Relaxed point defects in PbCa2O4 (Fd-3m)

Each is one defect in a periodic cell, named by the atoms that it adds and removes. Nearby atoms may have rearranged, and its site needn't be the most stable one. Unless it was free, the lattice is the bulk crystal's, which may come from another functional.

O in place of one Pb atom (Ca16O33Pb7, charge -2, atomic moments summing to 1.7 μB), loosely relaxed in r2SCAN:
56
Lattice="0 0 9.4591 0 -9.4591 0 9.4591 0 0" pbc="T T T"
Ca 0.017 -4.773 0.005
Ca 4.691 -0.001 -0.001
O 4.767 -7.1 0.055
O 2.367 -4.717 0.058
Pb 5.901 -3.582 1.176
O 1.191 -7.503 1.82
O 2.353 -7.1 2.324
O 7.05 -7.107 2.344
Ca 9.456 -2.347 2.329
Ca 7.119 -0.017 2.329
O 4.756 -9.4 2.356
Ca 4.804 -7.096 2.363
O 4.68 -4.797 2.414
O 0.068 -4.715 2.36
Ca 2.386 -4.647 2.368
O 2.363 -2.415 2.35
O 7.082 -2.39 2.399
O 9.229 -0.242 2.58
Pb 8.307 -5.936 3.531
Pb 3.532 -1.151 3.527
Ca 0.015 -9.457 4.692
O 2.367 -9.397 4.747
O 4.68 -7.043 4.665
O 2.421 -4.797 4.664
Ca 4.749 -4.718 4.741
O 7.081 -4.715 4.745
O 4.753 -2.385 4.739
O 9.439 -2.378 4.696
Ca 7.117 -2.348 4.722
O 7.1 -0.021 4.689
O 0.07 -7.099 4.754
Ca 2.384 -7.094 4.804
Pb 5.9 -8.282 5.88
Pb 1.179 -3.584 5.882
O 2.359 -7.108 7.042
O 9.455 -0.004 7.022
Ca 0 -7.131 7.118
O 7.091 -7.058 7.078
O 9.44 -4.773 7.092
O 4.754 -4.718 7.075
Ca 7.116 -4.733 7.106
O 2.404 -2.4 7.063
O 7.066 -2.396 7.063
Ca 4.722 -2.345 7.11
Ca 2.34 -0.023 7.118
O 4.708 -0.018 7.079
Pb 3.535 -5.937 8.302
Pb 8.305 -1.172 8.292
O 9.255 -6.896 9.244
O 2.606 -0.256 9.203
Ca 7.127 -7.131 9.442
O 7.106 -4.776 9.433
O 4.708 -2.385 9.437
Ca 2.338 -2.34 9.438
O 7.031 -0.004 9.448
O 9.455 -2.451 9.45

O in place of one Pb atom (Ca16O33Pb7, charge -4), loosely relaxed in r2SCAN:
56
Lattice="0 0 9.4591 0 -9.4591 0 9.4591 0 0" pbc="T T T"
Ca 4.657 -9.421 0.019
O 4.79 -7.082 0.004
Ca 0.044 -4.832 0.026
O 2.384 -4.666 0.01
Ca 2.313 -2.313 0.016
Pb 5.938 -3.532 1.176
O 9.326 -0.45 1.299
O 7.076 -7.12 2.348
Ca 7.202 -0.011 2.26
Ca 4.729 -7.104 2.358
Ca 2.394 -4.761 2.352
O 0.029 -4.676 2.369
O 4.771 -4.721 2.416
Ca 0.027 -2.352 2.354
O 2.372 -2.41 2.377
O 7.136 -2.346 2.42
O 4.847 -0.002 2.365
O 2.658 -6.831 2.612
O 9.393 -0.028 2.686
Pb 8.315 -5.947 3.528
Pb 3.553 -1.145 3.527
Ca 2.358 -7.11 4.675
O 4.745 -7.062 4.719
O 2.409 -4.732 4.72
Ca 4.723 -4.749 4.73
Ca 7.1 -2.353 4.738
O 9.424 -2.344 4.708
O 7.132 -0.044 4.672
O 0.011 -7.123 4.788
O 7.089 -4.705 4.753
O 4.764 -2.389 4.76
O 2.353 -0.001 4.781
Ca 9.456 -0.012 4.797
Pb 5.943 -8.29 5.893
Pb 1.193 -3.543 5.922
O 2.388 -7.088 7.021
Ca 2.368 -9.441 7.117
Ca 0.032 -7.117 7.13
O 7.115 -7.045 7.068
O 9.446 -4.771 7.078
O 4.782 -4.692 7.073
Ca 7.143 -4.718 7.123
O 2.421 -2.352 7.09
O 7.096 -2.364 7.088
Ca 4.739 -2.337 7.136
O 0.012 -0.004 7.058
O 4.723 -0.027 7.068
Pb 3.537 -5.922 8.292
Pb 8.332 -1.135 8.402
O 9.196 -6.882 9.191
O 2.618 -0.261 9.172
O 0 -2.591 9.344
O 6.918 -9.428 9.366
Ca 7.121 -7.109 9.441
O 7.112 -4.75 9.437
O 4.712 -2.351 9.452

O in place of one Pb atom (Ca16O33Pb7, charge -1, atomic moments summing to 0.9 μB), loosely relaxed in r2SCAN:
56
Lattice="0 0 9.4591 0 -9.4591 0 9.4591 0 0" pbc="T T T"
O 7.077 -9.402 0.009
Ca 7.116 -7.114 0.016
O 2.352 -4.686 0.019
Ca 0.009 -4.645 0.012
O 0.018 -2.41 0.013
Ca 2.37 -2.323 0.009
Ca 4.713 -0.005 0.018
O 4.803 -7.088 0.064
O 0.197 -6.993 0.18
O 1.026 -7.754 1.068
Pb 5.915 -3.609 1.191
O 1.856 -6.999 1.837
O 7.062 -7.098 2.338
Ca 2.347 -4.68 2.349
O 4.741 -9.391 2.375
Ca 4.811 -7.109 2.382
O 4.656 -4.826 2.4
O 0.019 -4.695 2.351
O 2.369 -2.441 2.363
O 7.079 -2.408 2.402
Ca 0.012 -2.324 2.366
Ca 7.115 -0.03 2.359
O 9.203 -0.247 2.63
Pb 3.532 -1.168 3.529
Pb 8.312 -5.925 3.553
O 7.107 -9.458 4.727
O 2.375 -9.391 4.744
O 4.686 -7.044 4.687
O 2.399 -4.823 4.659
Ca 4.732 -4.706 4.735
O 9.444 -2.398 4.749
Ca 7.118 -2.339 4.725
Ca 0.015 -0.005 4.716
O 0.068 -7.088 4.8
Ca 2.382 -7.107 4.805
O 7.072 -4.719 4.759
O 4.757 -2.384 4.755
Pb 5.925 -8.259 5.926
Pb 1.188 -3.612 5.917
O 4.726 -9.457 7.109
O 0.006 -9.407 7.079
Ca 0.02 -7.116 7.111
O 2.342 -7.098 7.056
O 4.757 -4.723 7.074
Ca 7.096 -4.719 7.098
O 2.403 -2.408 7.081
O 7.081 -2.388 7.079
Ca 4.728 -2.339 7.117
Ca 2.358 -0.029 7.115
O 7.156 -7.047 7.153
O 9.43 -4.812 7.161
Pb 3.548 -5.928 8.314
Pb 8.298 -1.16 8.302
O 2.626 -0.242 9.205
O 7.159 -4.809 9.433
O 4.748 -2.397 9.444

O in place of one Pb atom (Ca16O33Pb7, charge -3, atomic moments summing to 0.9 μB), loosely relaxed in r2SCAN:
56
Lattice="0 0 9.4591 0 -9.4591 0 9.4591 0 0" pbc="T T T"
Ca 7.136 -7.117 0.012
Ca 0.039 -4.808 0.008
O 2.38 -4.66 0.001
Ca 2.331 -2.32 0.025
O 7.035 -0.013 0.052
Pb 5.942 -3.523 1.18
O 0.387 -0.307 1.265
Ca 4.692 -7.085 2.331
Ca 2.378 -4.762 2.346
O 4.774 -9.456 2.361
Ca 7.023 -9.454 2.376
O 7.053 -7.134 2.373
O 0.011 -4.665 2.365
O 4.762 -4.707 2.409
Ca 0.022 -2.383 2.35
O 2.346 -2.418 2.387
O 7.155 -2.306 2.409
O 9.34 -0.007 2.512
O 2.629 -6.831 2.618
Pb 8.307 -5.943 3.524
Pb 3.525 -1.167 3.546
Ca 2.353 -7.107 4.684
O 4.738 -7.085 4.706
Ca 4.714 -4.763 4.723
O 2.397 -4.727 4.717
Ca 7.097 -2.386 4.743
O 9.417 -2.326 4.683
O 7.142 -0.062 4.682
O 9.455 -7.153 4.764
O 7.079 -4.718 4.756
O 4.761 -2.392 4.755
O 2.31 -0.007 4.769
Ca 9.454 -0.016 4.788
Pb 5.935 -8.284 5.897
Pb 1.186 -3.533 5.905
O 2.387 -7.099 7.021
O 0.017 -0.012 7.04
Ca 2.378 -9.438 7.126
Ca 0.037 -7.107 7.123
O 7.121 -7.083 7.09
Ca 7.122 -4.754 7.128
O 4.77 -4.709 7.069
O 9.433 -4.743 7.069
Ca 4.723 -2.365 7.124
O 7.084 -2.384 7.081
O 2.4 -2.343 7.098
O 4.745 -0.049 7.079
Pb 3.53 -5.939 8.3
Pb 8.311 -1.16 8.332
O 9.201 -6.862 9.186
O 2.604 -0.234 9.215
O 4.804 -7.101 9.449
O 7.112 -4.745 9.444
O 9.43 -2.522 9.424
O 4.72 -2.341 9.444
Ca 4.693 -9.435 9.457

O in place of one Pb atom (Ca16O33Pb7, charge +1, atomic moments summing to 0.7 μB), loosely relaxed in r2SCAN:
56
Lattice="0 0 9.4591 0 -9.4591 0 9.4591 0 0" pbc="T T T"
O 7.116 -9.393 0.041
O 4.775 -7.124 0.032
Ca 7.058 -7.09 0.009
Ca 0.01 -4.654 0.011
O 2.345 -4.701 0.019
O 0.047 -2.393 0.045
O 0.416 -7.051 0.359
O 1.222 -7.783 1.173
Pb 5.907 -3.585 1.184
O 2.038 -7.051 1.986
O 4.7 -9.401 2.319
O 7.038 -7.121 2.325
O 0.017 -4.722 2.346
O 2.316 -2.39 2.318
Ca 4.75 -7.094 2.354
O 4.662 -4.793 2.381
Ca 2.352 -4.652 2.355
O 7.088 -2.362 2.395
Ca 9.436 -2.407 2.385
Ca 7.011 -0.016 2.378
O 9.259 -0.144 2.562
Pb 8.271 -5.94 3.549
Pb 3.519 -1.178 3.522
O 2.32 -9.395 4.707
O 4.668 -7.076 4.675
O 2.379 -4.791 4.67
Ca 4.725 -4.728 4.727
O 4.734 -2.388 4.738
Ca 7.085 -2.371 4.735
O 9.424 -2.363 4.733
O 7.107 -0.025 4.714
O 0.036 -7.122 4.781
Ca 2.351 -7.092 4.756
O 7.062 -4.723 4.758
Ca 9.443 -0.019 4.811
Pb 5.911 -8.255 5.91
Pb 1.179 -3.584 5.915
O 2.329 -7.123 7.046
Ca 2.381 -0.014 7.016
O 0.044 -9.4 7.123
Ca 0.009 -7.094 7.066
O 4.756 -4.726 7.066
Ca 7.096 -4.727 7.096
O 2.393 -2.357 7.096
Ca 4.733 -2.373 7.089
O 7.085 -2.388 7.087
O 4.715 -0.024 7.108
O 7.149 -7.076 7.151
O 9.442 -4.794 7.161
Pb 3.542 -5.932 8.279
Pb 8.301 -1.179 8.304
O 2.557 -0.128 9.266
O 7.155 -4.791 9.443
Ca 2.378 -2.39 9.445
O 4.726 -2.357 9.43
Ca 4.807 -0.015 9.441

Ca in place of one O atom (Ca17O31Pb8, charge +2), loosely relaxed in r2SCAN:
56
Lattice="0 0 9.4591 0 -9.4591 0 9.4591 0 0" pbc="T T T"
Ca 9.446 -4.784 0.018
Ca 2.298 -2.301 -0.001
Ca 4.672 -0.012 0.018
O 4.607 -7.031 0.061
O 2.425 -4.848 0.066
O 9.451 -2.461 0.066
O 6.996 -0.003 0.068
Pb 5.916 -3.54 1.135
Pb 0.976 -8.48 1.905
O 4.614 -9.282 2.337
O 7.189 -7.172 2.346
O 0.181 -4.848 2.338
O 2.286 -2.271 2.346
Ca 4.976 -7.01 2.409
O 4.697 -4.762 2.351
Ca 2.451 -4.483 2.413
Ca 9.369 -2.526 2.411
O 7.043 -2.41 2.432
Ca 6.935 -0.086 2.412
O 9.11 -0.353 2.612
Pb 8.341 -5.929 3.574
Pb 3.529 -1.117 3.573
Ca 4.822 -4.637 4.635
O 2.27 -9.327 4.702
O 0.129 -7.184 4.704
O 4.711 -6.984 4.676
O 2.478 -4.746 4.678
O 7.151 -4.69 4.733
O 4.768 -2.308 4.728
O 9.453 -2.415 4.752
Ca 7.119 -2.339 4.761
O 7.043 -0.006 4.75
Ca 9.37 -0.088 4.852
Ca 2.446 -7.011 4.954
Pb 5.878 -8.22 5.928
Pb 1.24 -3.58 5.928
O 4.995 -4.472 6.881
O 0.04 -9.422 7.124
O 4.641 -9.379 7.137
Ca 9.369 -7.119 7.056
O 7.077 -6.997 7.126
O 0.084 -4.815 7.139
Ca 7.263 -4.638 7.07
O 2.464 -2.384 7.126
O 7.137 -2.324 7.086
Ca 4.822 -2.201 7.069
Ca 2.341 -0.093 7.056
O 2.529 -6.929 7.167
Pb 3.932 -5.52 8.178
Pb 8.305 -1.151 8.37
Ca 2.183 -7.274 9.293
O 9.441 -7.122 9.429
O 7.073 -4.807 9.406
O 4.647 -2.384 9.407
O 2.331 -0.014 9.431
Ca 7.154 -7.156 9.457

Ca in place of one O atom (Ca17O31Pb8, charge +4), loosely relaxed in r2SCAN:
56
Lattice="0 0 9.4591 0 -9.4591 0 9.4591 0 0" pbc="T T T"
O 7.406 -9.418 0.037
O 7.225 -4.727 0.013
Ca 4.714 -9.398 0.058
Pb 0.49 -9.302 0.153
O 4.823 -7.085 0.189
O 2.357 -4.78 0.215
Pb 5.963 -3.541 1.187
Ca 0.439 -7.242 2.218
O 2.356 -2.249 2.288
O 0.048 -0.005 2.278
O 4.821 -9.265 2.37
O 7.475 -7.067 2.392
O 0.188 -4.858 2.388
Ca 0.034 -2.403 2.402
O 7.196 -2.349 2.371
Ca 7.125 -0.037 2.392
Ca 5.155 -6.971 2.483
O 4.797 -4.728 2.47
Ca 2.543 -4.431 2.478
Pb 3.562 -1.034 3.498
Pb 8.257 -5.644 3.812
O 0.187 -7.068 4.6
O 7.223 -9.443 4.728
O 2.355 -9.241 4.674
O 4.798 -6.984 4.726
O 2.39 -4.737 4.718
O 4.681 -2.295 4.725
Ca 7.013 -2.285 4.651
O 9.405 -2.332 4.71
Ca 4.687 -4.627 4.827
Ca 0.064 -0.019 4.755
O 6.965 -4.573 4.884
Ca 2.543 -6.977 5.023
Pb 5.964 -8.266 5.912
Pb 1.164 -3.528 5.929
O 6.923 -2.551 6.904
Ca 0.037 -7.051 7.049
Ca 2.517 -0.038 6.989
O 7.198 -7.083 7.107
O 9.407 -4.745 7.125
Ca 4.66 -2.381 7.075
O 2.371 -2.342 7.111
O 2.359 -7.166 7.206
Ca 7.015 -4.802 7.171
O 4.683 -4.729 7.159
O 4.837 -0.028 7.167
O 0.04 -0.02 7.328
Pb 7.983 -1.379 8.079
Pb 3.562 -5.953 8.421
O 2.492 -0.158 9.296
Ca 7.127 -7.064 9.42
Ca 0.068 -4.71 9.44
Ca 2.516 -2.465 9.415
O 4.835 -2.288 9.427
O 0.043 -2.124 9.435
O 0.051 -7.177 9.451

Ca in place of one O atom (Ca17O31Pb8, charge -2), loosely relaxed in r2SCAN:
56
Lattice="0 0 9.4591 0 -9.4591 0 9.4591 0 0" pbc="T T T"
O 4.67 -7.205 0.088
O 9.29 -2.449 0.092
Ca 4.688 -0.153 0.076
O 2.282 -4.822 0.226
O 4.735 -2.643 0.245
Pb 1.361 -8.337 1.181
Pb 6.605 -3.547 1.204
Ca 3.606 -4.057 1.834
O 6.815 -7.289 2.091
O 8.829 -4.524 2.188
Ca 7.126 -9.398 2.342
O 9.409 -0.07 2.34
O 4.666 -9.377 2.372
Ca 4.691 -7.046 2.411
O 2.321 -2.35 2.372
O 5.525 -4.807 2.491
Ca 0.017 -2.332 2.506
O 7.133 -2.14 2.544
Ca 0.961 -5.871 2.829
O 3.024 -5.656 3.314
Pb 3.54 -1.143 3.592
Pb 7.61 -5.953 3.709
Ca 0.051 -9.337 4.65
O 7.172 -9.396 4.702
O 0.495 -7.056 4.708
Ca 4.649 -4.73 4.725
O 2.389 -9.386 4.784
O 4.932 -7.089 4.78
O 4.625 -2.417 4.803
Ca 7.087 -2.242 4.847
O 9.391 -2.191 4.798
Ca 2.69 -7.182 4.992
O 6.752 -4.373 4.99
Pb 1.27 -3.656 5.745
Pb 5.977 -8.367 6.036
O 9.452 -9.374 7.038
Ca 0.049 -7.018 7.025
O 7.176 -7.057 7.093
O 4.602 -4.783 7.059
Ca 7.092 -4.708 7.072
O 9.392 -4.719 7.139
Ca 2.308 -0.104 7.109
O 2.358 -7.187 7.184
Ca 4.654 -2.472 7.225
O 2.362 -2.363 7.209
O 6.962 -2.343 7.177
O 4.675 -0.093 7.162
Pb 8.292 -1.152 8.237
Pb 3.518 -5.964 8.369
O 7.125 -4.898 9.266
O 2.392 -0.236 9.34
Ca 7.121 -7.195 9.408
O 9.439 -7.103 9.401
Ca 9.436 -4.806 9.376
Ca 2.112 -2.399 9.394
O 6.988 -0.062 9.437

Ca in place of one Pb atom (Ca17O32Pb7, charge -2), relaxed in r2SCAN:
56
Lattice="0 0 9.4591 0 -9.4591 0 9.4591 0 0" pbc="T T T"
Ca 4.695 -9.452 0.006
O 7.049 -9.443 0.016
O 4.774 -7.106 0.01
Ca 7.127 -7.099 0.005
Ca 0.004 -4.762 0.005
O 2.349 -4.683 0.015
O 0.012 -2.408 0.01
Ca 2.359 -2.329 0.006
Ca 1.182 -8.275 1.183
Pb 5.91 -3.548 1.18
Ca 7.128 -9.453 2.36
O 4.773 -9.448 2.353
Ca 4.697 -7.101 2.357
O 7.053 -7.106 2.352
Ca 2.36 -4.762 2.36
O 0.012 -4.687 2.351
O 4.717 -4.742 2.401
O 2.354 -2.408 2.352
O 7.106 -2.351 2.399
Ca 0.007 -2.33 2.358
O 2.495 -6.966 2.491
O 9.331 -0.128 2.492
Pb 8.282 -5.916 3.543
Pb 3.537 -1.173 3.542
Ca 0.004 -9.452 4.696
Ca 2.36 -7.098 4.695
O 4.716 -7.058 4.716
O 2.401 -4.742 4.716
Ca 4.725 -4.733 4.725
Ca 7.099 -2.359 4.725
O 9.422 -2.35 4.716
O 7.107 -0.035 4.716
O 2.349 -9.442 4.774
O 0.014 -7.106 4.771
O 7.063 -4.698 4.759
O 4.759 -2.392 4.756
Pb 5.913 -8.275 5.913
Pb 1.183 -3.544 5.911
O 0.012 -9.447 7.05
O 2.354 -7.106 7.05
Ca 2.358 -9.452 7.129
Ca 0.006 -7.1 7.127
O 7.107 -7.057 7.108
O 4.758 -4.702 7.065
Ca 7.098 -4.733 7.098
O 9.423 -4.74 7.107
Ca 4.726 -2.36 7.098
O 7.067 -2.392 7.066
O 2.4 -2.35 7.108
O 4.716 -0.034 7.108
Pb 3.538 -5.915 8.286
Pb 8.282 -1.172 8.285
O 9.33 -6.966 9.33
O 2.493 -0.127 9.331
O 7.108 -4.743 9.422
O 4.715 -2.349 9.424

Ca in place of one Pb atom (Ca17O32Pb7, charge -1, atomic moments summing to 0.8 μB), loosely relaxed in r2SCAN:
56
Lattice="0 0 9.4591 0 -9.4591 0 9.4591 0 0" pbc="T T T"
O 7.081 -9.43 0.031
O 4.747 -7.133 0.019
Ca 7.096 -7.075 0.005
O 2.341 -4.716 0.024
Ca 9.445 -4.732 0.005
O 0.041 -2.379 0.019
Ca 2.385 -2.372 0.001
Ca 1.167 -8.259 1.187
Pb 5.91 -3.545 1.19
O 4.76 -9.444 2.334
O 7.055 -7.11 2.349
O 0.013 -4.693 2.348
O 2.349 -2.396 2.337
Ca 7.102 -9.454 2.384
Ca 4.709 -7.102 2.37
Ca 2.358 -4.737 2.376
O 4.708 -4.748 2.392
Ca 0.008 -2.348 2.373
O 7.115 -2.343 2.393
O 2.477 -6.97 2.49
O 9.335 -0.113 2.494
Pb 8.274 -5.911 3.545
Pb 3.544 -1.18 3.535
Ca -0.001 -9.457 4.718
O 2.342 -9.439 4.749
Ca 2.365 -7.095 4.714
O 4.709 -7.058 4.717
O 2.397 -4.747 4.722
Ca 4.725 -4.732 4.721
O 4.759 -2.391 4.75
Ca 7.096 -2.36 4.72
O 9.423 -2.344 4.722
O 7.112 -0.03 4.729
O 0.017 -7.112 4.757
O 7.06 -4.696 4.758
Pb 5.9 -8.267 5.917
Pb 1.182 -3.539 5.914
O 0.031 -9.439 7.071
O 2.345 -7.122 7.063
O 7.107 -7.062 7.116
Ca 9.457 -7.087 7.1
O 4.758 -4.703 7.063
Ca 7.098 -4.734 7.092
O 9.427 -4.735 7.116
Ca 4.729 -2.366 7.086
O 7.07 -2.392 7.063
O 2.401 -2.349 7.118
Ca 2.377 -0.003 7.078
O 4.72 -0.039 7.117
Pb 3.553 -5.922 8.266
Pb 8.279 -1.186 8.274
O 9.325 -6.959 9.331
O 2.49 -0.123 9.334
O 7.104 -4.735 9.42
O 4.722 -2.354 9.416
Ca 4.736 -0.017 9.456

Pb in place of one O atom (Ca16O31Pb9, charge +2), loosely relaxed in r2SCAN:
56
Lattice="0 0 9.4591 0 -9.4591 0 9.4591 0 0" pbc="T T T"
Ca 4.888 -9.409 0.012
Ca 7.15 -6.993 0.041
Ca 0.057 -4.586 0.026
Ca 2.471 -2.31 0.047
Pb 9.453 -0.008 0.01
O 2.268 -9.33 0.097
O 7.272 -9.321 0.116
O 0.12 -7.18 0.095
O 0.16 -2.204 0.149
O 4.786 -7.085 0.167
O 2.379 -4.684 0.173
Pb 5.972 -3.491 1.122
Pb 1.706 -7.744 1.638
O 0.136 -9.319 2.248
O 4.788 -9.264 2.342
O 7.222 -7.093 2.347
O 7.195 -2.263 2.277
O 2.362 -2.236 2.349
Ca 7.14 -9.397 2.439
O 0.196 -4.675 2.354
O 4.78 -4.675 2.402
Ca 5.018 -6.954 2.466
Ca 2.502 -4.44 2.466
Ca 0.06 -2.317 2.455
Pb 8.428 -5.882 3.548
Pb 3.576 -1.027 3.544
Ca 7.033 -2.415 4.531
O 4.778 -7.02 4.741
O 7.127 -4.763 4.665
O 2.439 -4.679 4.738
O 4.689 -2.329 4.668
Ca 0.07 -9.383 4.806
O 2.385 -9.257 4.756
O 0.199 -7.068 4.76
Ca 4.812 -4.643 4.77
O 9.389 -2.246 4.784
O 7.21 -0.06 4.766
Ca 2.504 -6.953 4.991
Pb 5.971 -8.301 5.93
Pb 1.161 -3.493 5.931
O 6.607 -2.831 6.602
Ca 7.031 -4.903 7.014
Ca 4.547 -2.413 7.021
Ca 2.464 -9.391 7.127
Ca 0.063 -6.984 7.131
O 4.685 -4.765 7.077
O 7.189 -7.157 7.172
O 2.37 -7.085 7.191
O 9.385 -4.646 7.168
O 2.29 -2.264 7.179
O 4.789 -0.052 7.159
O 0.146 -9.305 7.253
Pb 7.919 -1.648 7.742
Pb 3.583 -5.88 8.396
O 7.201 -4.671 9.369
O 4.782 -2.263 9.38

Pb in place of one O atom (Ca16O31Pb9, charge +4), relaxed in r2SCAN:
56
Lattice="0 0 9.4591 0 -9.4591 0 9.4591 0 0" pbc="T T T"
Ca 9.455 -4.695 0.038
Ca 4.755 -0.001 0.041
O 2.302 -9.304 0.065
O 0.156 -7.156 0.066
O 4.556 -7.09 0.161
O 2.365 -4.897 0.161
Pb 0.159 -9.302 0.402
Pb 5.923 -3.535 1.131
Pb 2.208 -7.242 1.16
O 4.709 -9.234 2.338
O 7.257 -7.156 2.295
O 0.226 -4.751 2.337
O 7.123 -2.334 2.323
O 2.301 -2.199 2.293
O 4.733 -4.723 2.391
O 9.338 -0.118 2.426
Ca 5.084 -6.956 2.524
Ca 2.502 -4.37 2.526
Ca 9.429 -2.434 2.473
Ca 7.023 -0.028 2.474
Pb 8.417 -5.923 3.537
Pb 3.534 -1.04 3.536
Ca 7.064 -2.393 4.618
Ca 0.055 -9.404 4.685
O 7.142 -4.732 4.675
Ca 4.81 -4.649 4.721
O 4.723 -2.316 4.67
O 2.367 -9.295 4.774
O 0.162 -7.09 4.773
O 4.753 -7 4.76
O 2.463 -4.705 4.761
O 9.415 -2.286 4.798
O 7.176 -0.043 4.797
Ca 2.463 -6.994 4.903
Pb 5.938 -8.269 5.937
Pb 1.19 -3.522 5.936
O 6.904 -2.563 6.896
Ca 7.139 -4.818 7.013
O 4.829 -4.636 7.029
Ca 4.644 -2.324 7.011
Ca 2.433 -9.43 7.089
O 2.369 -7.095 7.147
Ca 0.032 -7.029 7.089
O 7.151 -7.1 7.175
O 0.004 -4.696 7.198
O 2.362 -2.312 7.173
O 4.767 0.001 7.199
O 0.051 -9.409 7.371
Pb 8.084 -1.366 7.921
Pb 3.643 -5.813 8.167
O 7.351 -9.451 9.449
O 7.151 -4.749 9.399
O 4.707 -2.309 9.401
O 0.001 -2.107 9.445
Ca 7.052 -7.042 9.453
Ca 2.414 -2.403 9.451

Pb in place of one O atom (Ca16O31Pb9, charge +6), loosely relaxed in r2SCAN:
56
Lattice="0 0 9.4591 0 -9.4591 0 9.4591 0 0" pbc="T T T"
Ca 7.057 -7.063 0.032
Ca 2.39 -2.393 0.039
O 2.268 -9.355 0.102
O 0.116 -7.198 0.115
Pb 2.231 -7.234 0.119
O 4.432 -7.049 0.142
Ca 9.32 -4.567 0.053
Ca 4.884 -0.144 0.05
O 2.369 -5.001 0.157
Pb 0.067 -9.391 0.54
Pb 5.941 -3.532 1.186
O 4.684 -9.277 2.3
O 7.192 -7.19 2.317
O 0.181 -4.772 2.307
O 4.677 -4.777 2.301
O 2.267 -2.266 2.322
O 7.125 -2.33 2.347
Ca 4.989 -7.017 2.537
Ca 2.438 -4.47 2.546
O 9.264 -0.191 2.518
Ca 9.421 -2.489 2.593
Ca 6.967 -0.035 2.591
Pb 8.408 -5.967 3.515
Pb 3.493 -1.048 3.515
O 7.183 -4.71 4.632
Ca 4.853 -4.608 4.579
O 4.751 -2.275 4.624
Ca 0.089 -9.367 4.685
Ca 7.087 -2.375 4.657
O 2.394 -9.263 4.788
O 0.2 -7.063 4.785
O 4.74 -6.976 4.778
O 2.491 -4.722 4.789
O 9.435 -2.246 4.921
O 7.212 -0.029 4.92
Ca 2.499 -6.964 5.105
Pb 5.904 -8.245 5.961
Pb 1.209 -3.56 5.96
O 4.961 -4.52 6.828
Ca 7.224 -4.788 6.948
O 6.925 -2.546 6.937
Ca 4.682 -2.243 6.94
Ca 9.376 -7.03 7.03
Ca 2.428 -0.102 7.03
O 4.722 -9.414 7.242
O 7.096 -7.067 7.218
O 0.05 -4.739 7.246
O 2.406 -2.388 7.222
O 2.482 -6.96 7.45
O 0.13 -9.332 7.499
Pb 8.14 -1.304 7.828
Pb 3.95 -5.43 8.221
O 7.028 -4.795 9.358
O 4.663 -2.447 9.358
O 9.443 -2.107 9.44
O 7.346 -0.008 9.442

Pb in place of one O atom (Ca16O31Pb9, charge -2), loosely relaxed in r2SCAN:
56
Lattice="0 0 9.4591 0 -9.4591 0 9.4591 0 0" pbc="T T T"
Ca 7.053 -6.971 0.008
Ca 9.434 -4.676 0.023
Ca 4.79 -0.046 0.039
O 4.754 -7.189 0.446
O 2.33 -4.742 0.358
Pb 0.441 -9.013 0.468
Pb 2.535 -6.96 1.036
Pb 5.786 -3.676 1.262
O 7.314 -7.131 2.318
O 7.172 -2.289 2.325
Ca 9.405 -2.324 2.322
O 2.331 -2.162 2.304
Ca 7.139 -0.061 2.313
O 4.804 -9.4 2.38
O 0.077 -4.656 2.367
O 9.368 -0.096 2.535
Ca 5.163 -7.244 2.721
Ca 2.242 -4.318 2.659
O 3.342 -6.134 2.927
Pb 8.403 -5.895 3.559
Pb 3.548 -1.065 3.562
Ca 4.716 -4.729 4.616
O 7.063 -4.706 4.609
O 4.75 -2.39 4.615
Ca 7.088 -2.362 4.602
O 7.138 -9.455 4.671
Ca 0.042 -9.406 4.72
O 2.386 -9.296 4.745
O 0.151 -7.065 4.748
O 9.447 -2.306 4.673
Ca 2.476 -6.968 4.834
O 4.842 -7.053 4.941
O 2.388 -4.6 4.892
Pb 6.058 -8.308 6.03
Pb 1.145 -3.402 6.013
O 4.992 -4.421 6.702
O 7.1 -2.342 6.896
O 0.04 -9.402 7.019
O 2.274 -7.156 7.038
Ca 7.144 -4.658 7.038
Ca 4.78 -2.281 7.03
Ca 2.417 -9.394 7.1
Ca 0.04 -7.024 7.098
O 9.443 -4.678 7.14
O 2.45 -2.267 7.135
O 4.764 -9.447 7.155
O 7.167 -6.985 7.154
Pb 3.789 -5.759 8.012
Pb 8.233 -1.235 8.199
O 9.334 -6.892 9.342
O 7.139 -4.672 9.333
O 4.787 -2.33 9.329
O 2.568 -0.125 9.345
O 7.096 -9.356 9.445
Ca 2.489 -2.409 9.443
O 0.11 -2.372 9.452

Pb in place of one O atom (Ca16O31Pb9, charge +5, atomic moments summing to 0.8 μB), loosely relaxed in r2SCAN:
56
Lattice="0 0 9.4591 0 -9.4591 0 9.4591 0 0" pbc="T T T"
O 2.251 -9.415 0.037
O 0.048 -7.209 0.043
Ca 7.07 -7.035 0.033
Ca 9.397 -4.599 0.027
Ca 2.42 -2.384 0.032
Ca 4.856 -0.064 0.027
O 4.609 -7.042 0.107
O 2.403 -4.839 0.113
Pb 0.09 -9.369 0.507
Pb 2.244 -7.22 0.48
Pb 5.938 -3.525 1.15
O 4.679 -9.265 2.302
O 7.192 -7.179 2.335
O 0.193 -4.777 2.304
O 4.701 -4.756 2.32
O 2.278 -2.267 2.335
O 7.121 -2.335 2.339
Ca 4.989 -7.002 2.533
Ca 2.455 -4.47 2.532
Ca 9.421 -2.481 2.549
O 9.279 -0.177 2.496
Ca 6.976 -0.036 2.549
Pb 8.421 -5.961 3.525
Pb 3.494 -1.035 3.524
O 7.17 -4.722 4.637
Ca 4.841 -4.616 4.61
Ca 7.076 -2.383 4.636
O 4.736 -2.286 4.632
Ca 0.076 -9.382 4.699
O 2.387 -9.26 4.801
O 0.197 -7.07 4.8
O 4.723 -6.981 4.791
O 2.481 -4.736 4.791
O 9.424 -2.269 4.866
O 7.19 -0.036 4.863
Ca 2.487 -6.972 5.156
Pb 5.922 -8.255 5.948
Pb 1.203 -3.54 5.947
O 4.921 -4.548 6.874
O 6.91 -2.556 6.905
Ca 7.199 -4.798 6.959
Ca 4.665 -2.265 6.957
Ca 9.403 -7.05 7.079
Ca 2.41 -0.063 7.077
O 4.73 -9.428 7.206
O 7.108 -7.076 7.201
O 0.034 -4.731 7.207
O 2.388 -2.359 7.199
O 0.079 -9.382 7.379
O 2.417 -7.041 7.582
Pb 8.112 -1.338 7.857
Pb 3.876 -5.559 8.198
O 7.104 -4.753 9.363
O 4.704 -2.359 9.365
O 9.437 -2.11 9.439
O 7.346 -0.013 9.442
